Relaxed structures: amorphous Hf71Y22Al7 oxide

A learned potential made each cell by melting and quenching, and DFT then relaxed it at 0 K.

A cell of the glass, with its volume free (Al2Hf25O65Y8), relaxed in r2SCAN+rVV10:
100
Lattice="10.9116 0 0 0 10.9116 0 0 0 10.9116" pbc="T T T"
O 10.909 10.203 0.068
Hf 2.579 3.619 0.449
O 0.357 7.589 0.396
Y 7.139 1.497 0.507
O 2.895 1.657 0.532
O 0.571 3.065 0.745
O 2.895 7.524 0.654
O 8.345 8.003 0.661
O 5.718 8.211 0.875
O 9.586 4.975 1.032
O 6.891 5.613 1.027
O 3.06 10.061 1.026
O 5.222 0.682 1.194
O 1.786 5.172 1.736
O 7.595 3.048 2.019
Y 10.676 0.124 2.115
Al 8.079 4.72 2.084
Hf 4.117 8.613 2.05
O 8.542 0.597 2.25
Hf 1.204 7.076 2.183
Hf 7.121 7.471 2.158
Hf 3.617 1.094 2.425
O 3.307 3.193 2.396
Hf 0.209 4.069 2.515
O 0.202 8.861 2.921
O 10.518 2.126 3.043
O 1.844 0.511 3.235
O 2.708 7.831 3.25
O 7.58 5.899 3.38
O 10.908 6.066 3.415
O 5.555 7.954 3.409
O 4.386 10.2 3.427
O 7.96 8.843 3.47
Hf 8.471 2.069 3.62
O 9.295 4.131 3.597
O 4.347 1.972 4.277
O 1.326 3.828 4.265
O 6.927 0.684 4.427
Hf 3.414 3.816 4.397
Hf 6.194 9.69 4.37
O 4.754 5.197 4.472
Hf 9.771 8.781 4.468
O 10.342 10.788 4.619
O 6.896 3.287 4.694
Y 2.177 9.469 4.741
Y 0.815 1.748 4.892
Hf 6.654 5.295 5.019
Al 5.884 1.93 5.102
Hf 10.064 5.281 5.163
O 9.252 7.032 5.311
O 9.29 2.064 5.673
O 0.426 8.504 5.84
O 1.983 0.258 6.06
O 8.535 9.486 6.1
O 5.405 9.718 6.124
O 8.413 4.874 6.322
O 6.439 6.799 6.272
O 2.945 8.128 6.299
O 3.461 3.413 6.402
Hf 9.519 0.238 6.513
O 0.69 5.452 6.451
O 6.031 1.967 6.841
O 0.886 2.49 7.01
Hf 1.337 7.313 7.227
Y 8.361 7.446 7.314
Y 4.844 7.789 7.284
Y 7.994 3.164 7.628
Hf 1.914 0.944 7.879
O 2.794 5.825 7.895
O 10.825 0.031 8.048
O 3.969 0.834 8.018
O 8.296 0.846 8.019
Hf 4.544 2.869 8.033
Hf 1.34 4.201 8.022
Y 6.145 10.876 7.952
O 6.749 8.717 8.092
O 6.025 4.266 8.16
O 10.512 6.903 8.409
O 10.275 3.851 8.673
O 2.623 2.809 8.975
O 2.138 8.009 9.042
O 9.075 8.769 9.249
O 7.779 6.492 9.421
O 5.12 6.836 9.397
O 2.231 10.715 9.525
O 5.567 1.787 9.648
O 5.047 9.73 9.632
Hf 9.473 10.728 9.634
Hf 3.163 6.325 9.854
O 7.799 3.63 10.024
O 1.608 4.968 9.99
Hf 6.303 5.168 10.016
Hf 6.824 8.601 10.082
Hf 9.654 7.097 10.23
Hf 4.098 0.453 10.286
O 7.499 10.514 10.258
Hf 9.803 3.458 10.515
O 4.263 4.629 10.558
Hf 1.717 9.163 10.648
O 9.383 1.543 10.668

A cell of the glass, with its volume free (Al3Hf25O65Y7), relaxed in r2SCAN+rVV10:
100
Lattice="10.7566 0 0 0 10.7566 0 0 0 10.7566" pbc="T T T"
O 1.331 6.219 0.131
Hf 7.86 4.182 0.198
O 0.203 0.471 0.28
O 9.631 5.231 0.376
O 4.005 10.214 0.445
Hf 6.106 9.477 0.617
O 1.195 3.135 0.733
O 6.967 6.003 0.731
Hf 9.727 9.735 0.757
O 3.881 2.664 0.865
O 9.792 7.735 0.902
O 1.799 8.858 1.167
O 4.567 5.722 1.267
Hf 2.946 7.095 1.312
Hf 0.494 4.876 1.483
O 4.92 8.082 1.533
O 6.195 0.484 1.664
O 2.136 0.684 1.855
Hf 4.203 0.952 1.853
Hf 0.321 1.714 1.924
O 7.365 3.584 1.943
O 7.492 8.473 2
O 9.219 0.644 2.366
O 2.281 5.385 2.397
Hf 6.187 6.743 2.469
O 10.271 3.45 2.703
Y 4.17 4.095 2.708
O 10.605 9.334 2.776
Hf 9.208 7.647 2.88
Y 7.282 1.816 3.088
Hf 1.857 9.742 3.073
O 10.641 6.115 3.232
O 2.737 7.851 3.337
O 4.93 2.1 3.424
O 8.055 6.14 3.467
O 3.785 10.35 3.633
O 0.683 0.749 3.833
O 5.568 5.369 3.8
Al 9.745 10.531 3.922
Hf 9.343 4.632 4.218
O 5.371 7.905 4.272
O 8.779 9.063 4.306
Y 1.834 5.95 4.542
O 8.177 3.132 4.721
O 3.26 4.424 4.667
Al 3.728 8.659 4.8
O 6.801 0.756 5.13
O 0.457 3.866 5.164
O 1.872 9.312 5.233
O 9.496 0.83 5.326
Y 4.548 0.964 5.318
Y 6.892 9.146 5.346
Hf 5.179 6.206 5.608
Hf 0.635 1.735 5.684
O 2.656 2.093 5.732
O 3.32 7.138 5.813
O 9.584 5.601 6.031
O 4.62 9.672 6.066
O 6.982 6.843 6.188
Al 3.314 3.672 6.334
Hf 8.093 1.945 6.424
O 5 4.377 6.453
O 2.224 4.991 6.948
O 9.996 9.002 6.863
O 10.12 2.694 7.091
Hf 1.164 9.249 7.115
O 7.628 3.867 7.212
Hf 0.246 4.524 7.227
O 0.855 0.474 7.259
O 7.076 9.444 7.425
Hf 8.126 5.867 7.535
O 6.42 1.728 7.674
O 4.818 7.002 7.839
O 3.845 2.763 7.985
O 1.052 7.169 8.126
O 8.786 0.749 8.188
Hf 5.759 3.624 8.191
Hf 2.981 6.458 8.303
Y 5.013 9.271 8.267
Hf 8.801 9.375 8.348
O 2.683 9.391 8.532
O 9.8 5.255 8.625
O 8.652 7.424 8.82
O 1.177 3.596 8.852
O 6.763 5.303 9.036
Y 10.703 1.766 9.111
O 4.007 4.894 9.325
O 2.189 1.225 9.648
Hf 7.288 1.244 9.552
O 10.629 9.134 9.66
O 5.792 10.755 9.683
Hf 2.887 3.065 9.803
Hf 10.403 6.864 9.829
O 6.168 8.188 9.836
O 6.338 2.97 10.06
O 3.512 7.36 10.092
Hf 5.423 6.388 10.163
O 8.897 2.43 10.362
Hf 2.191 10.141 10.367
O 8.125 10.157 10.441

A cell of the glass, with its volume free (Al2Hf25O65Y8), relaxed in r2SCAN+rVV10:
100
Lattice="10.9306 0 0 0 10.9306 0 0 0 10.9306" pbc="T T T"
O 8.932 8.972 0.133
Hf 2.045 9.425 0.081
Y 0.554 2.607 0.229
Hf 3.559 5.881 0.539
O 7.009 10.434 0.529
Hf 0.46 6.296 0.59
O 4.827 1.791 0.711
Hf 8.284 1.043 1.037
O 0.453 8.274 1.01
O 3.129 7.767 1.066
O 6.446 7.923 1.137
O 10.293 0.32 1.401
Y 8.824 4.226 1.421
O 4.994 4.677 1.382
O 1.837 5.208 1.496
O 1.948 2.066 1.848
O 4.798 10.286 1.782
O 7.301 2.622 1.941
O 2.215 10.344 1.859
Hf 9.845 9.338 2.009
Hf 3.649 1.083 2.165
O 10.409 2.979 2.234
O 10.118 5.97 2.236
Hf 6.649 9.431 2.381
O 8.229 10.661 2.636
Hf 6 3.777 2.942
O 7.544 5.14 2.981
O 8.459 8.167 3.031
Y 3.431 8.835 2.991
Y 0.591 0.996 3.298
O 4.573 2.441 3.377
Y 0.692 4.525 3.382
O 0.123 9.648 3.544
Hf 8.813 6.369 4.003
O 5.424 9.461 4.071
O 2.821 0.612 4.182
O 2.704 4.655 4.195
O 1.163 6.833 4.406
O 4.335 7.092 4.363
O 0.921 2.688 4.846
O 9.962 4.896 4.856
O 2.507 8.996 5.023
O 7.991 1.05 5.082
O 6.309 3.673 5.058
Y 3.204 2.8 5.174
Hf 0.462 8.603 5.209
O 7.156 6.565 5.27
Hf 2.851 6.223 5.356
Hf 5.737 8.078 5.48
O 9.64 7.601 5.652
Hf 3.499 10.541 5.886
O 10.716 10.535 5.928
O 4.707 1.223 6.009
Hf 6.574 1.864 6.133
O 7.403 9.172 6.071
O 4.222 4.831 6.241
Hf 8.73 10.716 6.407
Y 10.92 3.836 6.523
Hf 6.395 4.945 6.71
O 4.621 9.143 6.842
O 1.317 5.531 7.114
Hf 8.214 7.645 7.148
O 0.955 8.701 7.215
O 2.341 0.285 7.336
O 2.521 3.079 7.384
O 7.382 3.236 7.39
O 8.335 5.638 7.393
O 3.299 6.829 7.428
O 6.077 7.041 7.376
O 7.388 0.703 7.629
O 9.864 1.077 7.759
O 9.328 9.279 7.993
Hf 0.462 10.693 7.985
Hf 3.405 4.778 8.202
O 5.353 4.34 8.347
O 9.809 3.727 8.413
Hf 1.463 7.193 8.379
Hf 4.652 7.933 8.619
Hf 8.479 2.15 8.788
O 4.924 1.472 8.893
Hf 2.949 1.691 8.865
Hf 9.028 5.379 9.283
O 8.072 7.449 9.325
O 2.812 8.452 9.335
O 1.047 1.283 9.424
O 10.56 6.965 9.447
Al 9.77 8.593 9.59
O 5.852 9.206 9.603
O 0.392 9.559 9.696
O 4.552 6.251 9.78
O 3.234 3.507 9.892
O 1.992 5.951 9.985
O 7.062 1.612 10.224
Y 5.621 3.419 10.349
O 7.669 4.467 10.336
O 3.273 10.916 10.274
Hf 5.355 0.229 10.423
Al 7.212 8.544 10.62
O 9.406 2.152 10.661
O 10.358 4.738 10.796

A cell of the glass, with its volume free (Al3Hf24O63Y7), relaxed in r2SCAN+rVV10:
97
Lattice="10.6959 0 0 0 10.6959 0 0 0 10.6959" pbc="T T T"
O 4.761 1.146 0.044
O 7.945 3.547 0.315
Hf 0.957 3.234 0.36
O 1.347 7.273 0.379
O 6.363 5.715 0.523
O 3.992 7.148 0.535
O 1.84 1.582 0.97
Hf 6.156 10.503 1.027
Hf 8.787 1.877 1.168
O 9.184 6.68 1.271
O 10.403 9.579 1.263
O 2.065 4.64 1.431
Y 4.35 5.17 1.504
O 6.532 8.542 1.458
O 8.02 0.067 1.592
Al 2.661 7.839 1.626
O 10.246 3.658 1.778
Hf 0.299 5.822 1.843
O 2.579 9.588 1.767
Y 3.814 1.886 1.91
O 5.544 3.238 1.858
Hf 1.013 0.107 2.226
Y 8.565 8.712 2.44
O 5.065 0.272 2.648
O 10.194 1.345 2.755
O 7.922 2.689 2.837
O 1.427 7.184 2.91
O 3.954 7.716 3.047
O 2.409 1.108 3.423
O 10.248 5.309 3.643
O 7.41 7.009 3.561
O 5.172 5.24 3.673
Hf 9.776 3.146 3.818
Hf 6.339 3.337 3.893
Y 3.573 9.834 3.945
Hf 5.535 7.274 4.118
O 0.851 9.824 4.057
O 8.212 10.165 4.138
O 4.043 3.035 4.329
O 9.731 7.98 4.29
Hf 8.798 6.209 4.734
O 8.209 4.2 4.777
O 0.841 3.414 4.882
Hf 0.998 7.683 4.896
O 5.544 9.175 4.878
O 6.526 1.771 5.176
Hf 2.374 2.046 5.175
Hf 9.91 10.526 5.219
O 9.286 1.762 5.286
O 2.333 5.95 5.522
Hf 6.815 10.537 5.531
Hf 4.128 4.74 5.559
O 3.358 0.401 5.802
O 2.623 8.584 5.786
O 4.982 6.651 5.938
O 6.06 4.209 6.005
O 10.456 6.383 6.158
O 0.834 1.104 6.442
O 7.737 6.599 6.432
O 0.254 9.106 6.488
O 2.694 3.516 6.6
Hf 0.921 4.757 6.587
O 8.457 9.905 6.597
Y 7.914 2.983 6.738
Hf 2.024 10.191 7.098
O 10.118 3.64 7.355
Y 3.395 7.217 7.452
Y 9.072 8.008 7.496
O 6.33 0.02 7.647
Hf 6.309 5.774 7.624
O 4.326 4.966 7.681
O 8.799 1.447 8.048
O 1.761 5.8 8.241
O 2.964 1.232 8.252
Hf 0.041 1.861 8.309
O 3.376 9.326 8.322
O 5.289 2.301 8.478
Hf 3.483 3.246 8.526
O 5.251 7.19 8.565
Al 7.775 0.21 8.73
O 7.094 4.241 8.716
Hf 4.648 0.254 8.826
O 0.723 10.586 8.832
O 10.604 7.618 8.963
O 1.476 3.192 9.101
O 7.714 6.817 9.169
O 8.755 9.561 9.342
Al 0.871 6.339 9.636
Hf 10.578 9.281 10.021
O 5.644 9.543 9.978
O 7.232 1.179 10.223
Hf 6.108 2.996 10.245
O 10.193 1.895 10.346
O 4.171 3.832 10.363
O 10.534 5.114 10.383
Hf 5.792 7.566 10.46
Hf 8.311 5.478 10.557

A cell of the glass, with its volume free (Al2Hf25O65Y8), relaxed in r2SCAN+rVV10:
100
Lattice="10.6901 0 0 0 10.6901 0 0 0 10.6901" pbc="T T T"
O 0.036 1.71 0.268
O 4.905 9.919 0.33
O 4.009 2.373 0.381
O 5.745 4.116 0.548
Y 1.236 6.037 0.944
O 7.098 7.954 0.946
O 2.073 3.975 0.973
O 3.803 6.155 1.1
O 8.157 5.087 1.177
Hf 1.223 9.254 1.194
O 6.03 1.306 1.265
Hf 3.861 0.634 1.432
Hf 6.668 9.951 1.397
Hf 3.964 4.083 1.582
O 8.441 0.223 1.725
O 10.228 7.898 1.738
Hf 0.54 2.942 1.84
Hf 7.191 3.112 2.01
O 2.134 1.611 2.153
O 3.03 9.535 2.2
Hf 7.731 6.574 2.329
O 9.163 2.88 2.457
O 1.934 7.442 2.557
O 5.765 6.502 2.732
Hf 4.001 7.621 2.663
O 0.402 5.005 2.77
O 0.384 10.255 2.817
O 5.486 9.251 2.882
O 4.983 3.475 3.178
Al 10.107 8.775 3.244
O 7.197 4.661 3.492
O 4.253 0.916 3.553
O 7.023 1.904 3.728
O 3.369 5.549 3.671
O 0.535 2.424 3.874
O 8.655 9.452 3.902
Hf 1.86 0.725 4.003
Y 9.069 0.936 4.045
O 8.78 6.702 4.018
Y 9.337 4.473 4.107
Hf 1.382 6.342 4.178
Hf 5.365 5.345 4.342
Al 5.404 2.161 4.415
O 0.231 8.077 4.661
Hf 4.76 9.876 4.708
O 4.555 7.634 4.75
O 2.754 9.8 4.94
O 0.392 0.198 5.417
O 0.459 4.97 5.395
O 2.523 2.025 5.5
O 6.49 9.182 5.511
O 9.417 2.776 5.552
O 5.423 3.629 5.697
Y 8.589 8.315 5.699
O 5.293 0.981 5.839
O 2.213 7.155 5.789
Hf 0.834 3.079 5.913
O 6.609 6.143 5.902
O 8.146 0.463 6.223
Hf 1.323 9.183 6.267
Hf 5.473 7.715 6.8
O 4.541 9.455 6.995
O 2.258 4.071 7.162
Hf 6.435 10.668 7.234
Y 3.704 2.182 7.338
Hf 6.335 4.618 7.293
O 10.243 8.649 7.251
Hf 8.851 2.013 7.353
O 4.436 6 7.378
Hf 2.344 6.118 7.461
O 8.12 3.936 7.729
O 7.24 8.644 7.66
O 1.977 10.623 7.743
O 0.065 2.87 7.845
O 2.067 8.11 8.058
O 7.104 1.591 8.319
O 0.481 5.917 8.404
O 9.699 0.742 8.649
O 5.141 3.623 8.613
O 4.857 0.77 8.69
O 6.841 5.939 8.89
Hf 0.142 7.936 9.028
O 2.32 2.266 9.118
O 5.208 7.883 9.107
Y 3.672 9.536 9.132
Hf 1.298 3.955 9.203
Hf 1 0.753 9.262
O 2.711 5.364 9.457
Hf 7.28 8.011 9.584
O 9.084 7.13 9.665
Y 8.682 4.855 9.766
Y 4.782 5.792 9.797
Hf 5.809 2.191 9.969
O 7.486 10.019 10.066
O 10.598 9.755 10.228
O 1.618 7.827 10.509
Hf 8.95 0.743 10.567
O 7.849 2.551 10.614
O 10.604 4.392 10.627
O 2.329 10.612 10.637
